Relaxed structures from a DFT study of atomic O adsorbed on Ir(111) precovered with 5.8 CH per nm²

They can include metastable forms and reference structures, such as a clean host or a free molecule. Learned potentials proposed many of the starting structures, and made any amorphous part.

A slab (C6H6Ir96O), relaxed in rev-vdW-DF2 with the first 64 atoms held:
109
Lattice="10.9144 0 0 -5.4572 9.4522 0 0 0 27.5" pbc="T T F"
Ir 1.364 0.788 6
Ir 4.093 0.788 6
Ir 6.822 0.788 6
Ir 9.55 0.788 6
Ir 0 3.151 6
Ir 2.729 3.151 6
Ir 5.457 3.151 6
Ir 8.186 3.151 6
Ir -1.364 5.514 6
Ir 1.364 5.514 6
Ir 4.093 5.514 6
Ir 6.822 5.514 6
Ir -2.729 7.877 6
Ir 0 7.877 6
Ir 2.729 7.877 6
Ir 5.457 7.877 6
Ir 0 0 8.228
Ir 2.729 0 8.228
Ir 5.457 0 8.228
Ir 8.186 0 8.228
Ir -1.364 2.363 8.228
Ir 1.364 2.363 8.228
Ir 4.093 2.363 8.228
Ir 6.822 2.363 8.228
Ir -2.729 4.726 8.228
Ir 0 4.726 8.228
Ir 2.729 4.726 8.228
Ir 5.457 4.726 8.228
Ir -4.093 7.089 8.228
Ir -1.364 7.089 8.228
Ir 1.364 7.089 8.228
Ir 4.093 7.089 8.228
Ir 0 1.575 10.456
Ir 2.729 1.575 10.456
Ir 5.457 1.575 10.456
Ir 8.186 1.575 10.456
Ir -1.364 3.938 10.456
Ir 1.364 3.938 10.456
Ir 4.093 3.938 10.456
Ir 6.822 3.938 10.456
Ir -2.729 6.301 10.456
Ir 0 6.301 10.456
Ir 2.729 6.301 10.456
Ir 5.457 6.301 10.456
Ir -4.093 8.665 10.456
Ir -1.364 8.665 10.456
Ir 1.364 8.665 10.456
Ir 4.093 8.665 10.456
Ir 1.364 0.788 12.684
Ir 4.093 0.788 12.684
Ir 6.822 0.788 12.684
Ir 9.55 0.788 12.684
Ir 0 3.151 12.684
Ir 2.729 3.151 12.684
Ir 5.457 3.151 12.684
Ir 8.186 3.151 12.684
Ir -1.364 5.514 12.684
Ir 1.364 5.514 12.684
Ir 4.093 5.514 12.684
Ir 6.822 5.514 12.684
Ir -2.729 7.877 12.684
Ir 0 7.877 12.684
Ir 2.729 7.877 12.684
Ir 5.457 7.877 12.684
Ir 8.193 0.018 14.888
Ir -1.359 2.38 14.88
Ir 1.37 2.356 14.885
Ir 4.086 2.368 14.899
Ir 6.817 2.377 14.879
Ir -2.721 4.721 14.926
Ir 0.01 4.706 14.903
Ir 2.736 4.73 14.899
Ir 5.465 4.724 14.874
Ir -4.088 7.091 14.873
Ir -1.369 7.084 14.879
Ir 1.349 7.078 14.894
Ir 4.105 7.088 14.903
Ir -2.729 9.435 14.886
Ir 0.029 9.436 14.918
Ir 5.447 9.449 14.932
Ir -1.339 3.955 17.14
Ir 4.128 3.963 17.135
Ir 6.792 3.952 17.136
Ir -0.016 6.285 17.144
Ir 5.497 6.285 17.145
Ir -4.097 8.676 17.14
Ir 1.407 8.658 17.108
Ir 4.075 8.671 17.107
Ir 0.009 1.538 17.232
Ir 2.773 1.514 17.164
Ir 5.412 1.553 17.164
Ir 8.176 1.579 17.223
Ir 1.381 3.954 17.241
Ir 2.733 6.321 17.203
Ir -1.323 8.713 17.162
Ir -2.716 6.279 17.275
C 1.443 2.297 18.437
C -1.368 2.421 18.439
C 6.731 2.396 18.412
C 2.823 4.736 18.438
C -1.271 7.144 18.433
C 6.755 7.139 18.434
O 2.746 7.937 18.51
H 1.484 2.301 19.534
H 6.728 2.439 19.509
H -1.372 2.491 19.535
H 2.871 4.736 19.535
H -1.231 7.189 19.529
H 6.717 7.198 19.53

A slab (C6H6Ir96O), relaxed in rev-vdW-DF2 with the first 64 atoms held:
109
Lattice="10.9144 0 0 -5.4572 9.4522 0 0 0 27.5" pbc="T T F"
Ir 1.364 0.788 6
Ir 4.093 0.788 6
Ir 6.822 0.788 6
Ir 9.55 0.788 6
Ir 0 3.151 6
Ir 2.729 3.151 6
Ir 5.457 3.151 6
Ir 8.186 3.151 6
Ir -1.364 5.514 6
Ir 1.364 5.514 6
Ir 4.093 5.514 6
Ir 6.822 5.514 6
Ir -2.729 7.877 6
Ir 0 7.877 6
Ir 2.729 7.877 6
Ir 5.457 7.877 6
Ir 0 0 8.228
Ir 2.729 0 8.228
Ir 5.457 0 8.228
Ir 8.186 0 8.228
Ir -1.364 2.363 8.228
Ir 1.364 2.363 8.228
Ir 4.093 2.363 8.228
Ir 6.822 2.363 8.228
Ir -2.729 4.726 8.228
Ir 0 4.726 8.228
Ir 2.729 4.726 8.228
Ir 5.457 4.726 8.228
Ir -4.093 7.089 8.228
Ir -1.364 7.089 8.228
Ir 1.364 7.089 8.228
Ir 4.093 7.089 8.228
Ir 0 1.575 10.456
Ir 2.729 1.575 10.456
Ir 5.457 1.575 10.456
Ir 8.186 1.575 10.456
Ir -1.364 3.938 10.456
Ir 1.364 3.938 10.456
Ir 4.093 3.938 10.456
Ir 6.822 3.938 10.456
Ir -2.729 6.301 10.456
Ir 0 6.301 10.456
Ir 2.729 6.301 10.456
Ir 5.457 6.301 10.456
Ir -4.093 8.665 10.456
Ir -1.364 8.665 10.456
Ir 1.364 8.665 10.456
Ir 4.093 8.665 10.456
Ir 1.364 0.788 12.684
Ir 4.093 0.788 12.684
Ir 6.822 0.788 12.684
Ir 9.55 0.788 12.684
Ir 0 3.151 12.684
Ir 2.729 3.151 12.684
Ir 5.457 3.151 12.684
Ir 8.186 3.151 12.684
Ir -1.364 5.514 12.684
Ir 1.364 5.514 12.684
Ir 4.093 5.514 12.684
Ir 6.822 5.514 12.684
Ir -2.729 7.877 12.684
Ir 0 7.877 12.684
Ir 2.729 7.877 12.684
Ir 5.457 7.877 12.684
Ir 2.746 0.001 14.922
Ir 5.448 0.006 14.877
Ir 8.193 0.004 14.863
Ir 6.82 2.339 14.921
Ir -1.358 2.355 14.899
Ir 1.369 2.371 14.894
Ir 4.092 2.363 14.88
Ir -0.009 4.725 14.885
Ir 2.74 4.713 14.89
Ir 5.486 4.722 14.897
Ir 8.181 4.721 14.874
Ir -4.091 7.088 14.872
Ir -1.348 7.074 14.937
Ir 1.368 7.102 14.904
Ir 4.084 7.087 14.913
Ir -5.447 9.444 14.904
Ir 0.003 1.563 17.139
Ir -1.385 3.913 17.141
Ir 6.82 3.904 17.145
Ir 0.043 6.284 17.111
Ir 2.741 6.26 17.133
Ir -4.091 8.648 17.144
Ir -1.357 8.633 17.139
Ir 4.11 8.653 17.143
Ir 5.46 1.581 17.246
Ir 8.22 1.57 17.15
Ir 1.332 3.946 17.209
Ir 4.143 3.961 17.159
Ir 5.386 6.28 17.163
Ir 1.376 8.653 17.218
Ir 2.713 1.56 17.252
Ir -2.702 6.307 17.256
C 8.267 0.013 18.423
C 8.188 4.634 18.425
C 6.735 7.106 18.415
C 1.275 2.345 18.453
C 4.101 2.45 18.46
O 1.38 5.56 18.515
C -0.047 9.376 18.452
H 8.284 0.047 19.52
H 1.256 2.398 19.549
H 8.166 4.577 19.521
H 6.68 7.11 19.511
H -0.082 9.376 19.549
H 4.079 2.484 19.557

A slab (C6H6Ir96O), relaxed in rev-vdW-DF2 with the first 64 atoms held:
109
Lattice="10.9144 0 0 -5.4572 9.4522 0 0 0 27.5" pbc="T T F"
Ir 1.364 0.788 6
Ir 4.093 0.788 6
Ir 6.822 0.788 6
Ir 9.55 0.788 6
Ir 0 3.151 6
Ir 2.729 3.151 6
Ir 5.457 3.151 6
Ir 8.186 3.151 6
Ir -1.364 5.514 6
Ir 1.364 5.514 6
Ir 4.093 5.514 6
Ir 6.822 5.514 6
Ir -2.729 7.877 6
Ir 0 7.877 6
Ir 2.729 7.877 6
Ir 5.457 7.877 6
Ir 0 0 8.228
Ir 2.729 0 8.228
Ir 5.457 0 8.228
Ir 8.186 0 8.228
Ir -1.364 2.363 8.228
Ir 1.364 2.363 8.228
Ir 4.093 2.363 8.228
Ir 6.822 2.363 8.228
Ir -2.729 4.726 8.228
Ir 0 4.726 8.228
Ir 2.729 4.726 8.228
Ir 5.457 4.726 8.228
Ir -4.093 7.089 8.228
Ir -1.364 7.089 8.228
Ir 1.364 7.089 8.228
Ir 4.093 7.089 8.228
Ir 0 1.575 10.456
Ir 2.729 1.575 10.456
Ir 5.457 1.575 10.456
Ir 8.186 1.575 10.456
Ir -1.364 3.938 10.456
Ir 1.364 3.938 10.456
Ir 4.093 3.938 10.456
Ir 6.822 3.938 10.456
Ir -2.729 6.301 10.456
Ir 0 6.301 10.456
Ir 2.729 6.301 10.456
Ir 5.457 6.301 10.456
Ir -4.093 8.665 10.456
Ir -1.364 8.665 10.456
Ir 1.364 8.665 10.456
Ir 4.093 8.665 10.456
Ir 1.364 0.788 12.684
Ir 4.093 0.788 12.684
Ir 6.822 0.788 12.684
Ir 9.55 0.788 12.684
Ir 0 3.151 12.684
Ir 2.729 3.151 12.684
Ir 5.457 3.151 12.684
Ir 8.186 3.151 12.684
Ir -1.364 5.514 12.684
Ir 1.364 5.514 12.684
Ir 4.093 5.514 12.684
Ir 6.822 5.514 12.684
Ir -2.729 7.877 12.684
Ir 0 7.877 12.684
Ir 2.729 7.877 12.684
Ir 5.457 7.877 12.684
Ir 2.734 0 14.879
Ir 6.834 2.349 14.878
Ir -1.362 2.369 14.922
Ir 1.371 2.363 14.862
Ir 4.092 2.372 14.935
Ir -2.726 4.727 14.873
Ir -0.002 4.727 14.871
Ir 2.732 4.718 14.908
Ir 5.473 4.725 14.882
Ir -1.352 7.086 14.932
Ir 1.374 7.078 14.909
Ir 4.095 7.091 14.882
Ir 6.812 7.082 14.903
Ir -5.449 9.448 14.917
Ir -0.006 9.449 14.877
Ir 2.725 9.447 14.914
Ir 2.725 1.567 17.145
Ir 1.338 3.902 17.133
Ir 4.151 3.948 17.121
Ir -1.344 3.98 17.147
Ir 0.032 6.255 17.139
Ir -4.044 8.64 17.142
Ir -1.381 8.698 17.136
Ir 5.471 1.637 17.162
Ir 8.221 1.558 17.181
Ir 6.839 3.874 17.15
Ir 2.759 6.282 17.196
Ir 5.441 6.312 17.197
Ir 1.369 8.663 17.24
Ir 4.107 8.718 17.153
Ir 0.002 1.562 17.267
Ir -2.696 6.306 17.268
C 5.399 0.069 18.41
C 1.434 2.392 18.447
C 8.195 4.627 18.433
C 1.344 7.029 18.44
C 9.515 0.762 18.496
O 4.11 5.435 18.541
C -4.111 7.152 18.455
H 5.339 0.063 19.507
H 1.502 2.433 19.542
H 8.169 4.565 19.528
H 1.337 6.989 19.537
H 9.466 0.724 19.591
H 6.732 7.142 19.55

A slab (C6H6Ir96O), relaxed in rev-vdW-DF2 with the first 64 atoms held:
109
Lattice="10.9144 0 0 -5.4572 9.4522 0 0 0 27.5" pbc="T T F"
Ir 1.364 0.788 6
Ir 4.093 0.788 6
Ir 6.822 0.788 6
Ir 9.55 0.788 6
Ir 0 3.151 6
Ir 2.729 3.151 6
Ir 5.457 3.151 6
Ir 8.186 3.151 6
Ir -1.364 5.514 6
Ir 1.364 5.514 6
Ir 4.093 5.514 6
Ir 6.822 5.514 6
Ir -2.729 7.877 6
Ir 0 7.877 6
Ir 2.729 7.877 6
Ir 5.457 7.877 6
Ir 0 0 8.228
Ir 2.729 0 8.228
Ir 5.457 0 8.228
Ir 8.186 0 8.228
Ir -1.364 2.363 8.228
Ir 1.364 2.363 8.228
Ir 4.093 2.363 8.228
Ir 6.822 2.363 8.228
Ir -2.729 4.726 8.228
Ir 0 4.726 8.228
Ir 2.729 4.726 8.228
Ir 5.457 4.726 8.228
Ir -4.093 7.089 8.228
Ir -1.364 7.089 8.228
Ir 1.364 7.089 8.228
Ir 4.093 7.089 8.228
Ir 0 1.575 10.456
Ir 2.729 1.575 10.456
Ir 5.457 1.575 10.456
Ir 8.186 1.575 10.456
Ir -1.364 3.938 10.456
Ir 1.364 3.938 10.456
Ir 4.093 3.938 10.456
Ir 6.822 3.938 10.456
Ir -2.729 6.301 10.456
Ir 0 6.301 10.456
Ir 2.729 6.301 10.456
Ir 5.457 6.301 10.456
Ir -4.093 8.665 10.456
Ir -1.364 8.665 10.456
Ir 1.364 8.665 10.456
Ir 4.093 8.665 10.456
Ir 1.364 0.788 12.684
Ir 4.093 0.788 12.684
Ir 6.822 0.788 12.684
Ir 9.55 0.788 12.684
Ir 0 3.151 12.684
Ir 2.729 3.151 12.684
Ir 5.457 3.151 12.684
Ir 8.186 3.151 12.684
Ir -1.364 5.514 12.684
Ir 1.364 5.514 12.684
Ir 4.093 5.514 12.684
Ir 6.822 5.514 12.684
Ir -2.729 7.877 12.684
Ir 0 7.877 12.684
Ir 2.729 7.877 12.684
Ir 5.457 7.877 12.684
Ir 8.192 0.008 14.901
Ir -1.357 2.349 14.882
Ir 1.393 2.362 14.902
Ir 4.096 2.357 14.871
Ir 6.813 2.352 14.883
Ir -2.724 4.725 14.905
Ir -0.016 4.726 14.917
Ir 2.726 4.726 14.875
Ir -1.352 7.093 14.863
Ir 1.376 7.082 14.907
Ir 4.098 7.085 14.904
Ir 6.813 7.093 14.9
Ir -2.724 9.439 14.897
Ir 0.01 9.446 14.911
Ir 5.458 9.449 14.873
Ir 5.466 4.707 14.955
Ir 5.447 1.562 17.139
Ir -1.317 3.875 17.138
Ir 0.001 6.295 17.146
Ir 2.738 6.291 17.139
Ir -4.079 8.687 17.146
Ir 1.374 8.653 17.142
Ir 2.741 1.53 17.151
Ir 0.053 1.601 17.159
Ir 8.166 1.589 17.178
Ir 1.295 3.928 17.168
Ir 4.087 3.925 17.246
Ir -2.732 6.321 17.239
Ir 5.492 6.278 17.159
Ir -1.35 8.646 17.153
Ir 4.112 8.624 17.243
Ir 6.847 3.96 17.263
C 0.085 0.043 18.425
C 4.096 2.269 18.432
C 2.644 4.753 18.42
C -1.3 7.105 18.445
C 2.671 9.434 18.43
O 8.28 3.148 18.538
C 6.797 5.588 18.501
H 0.117 0.089 19.522
H 8.108 0.053 19.525
H 4.073 2.218 19.529
H 2.592 4.763 19.516
H -1.249 7.13 19.541
H 6.793 5.539 19.597
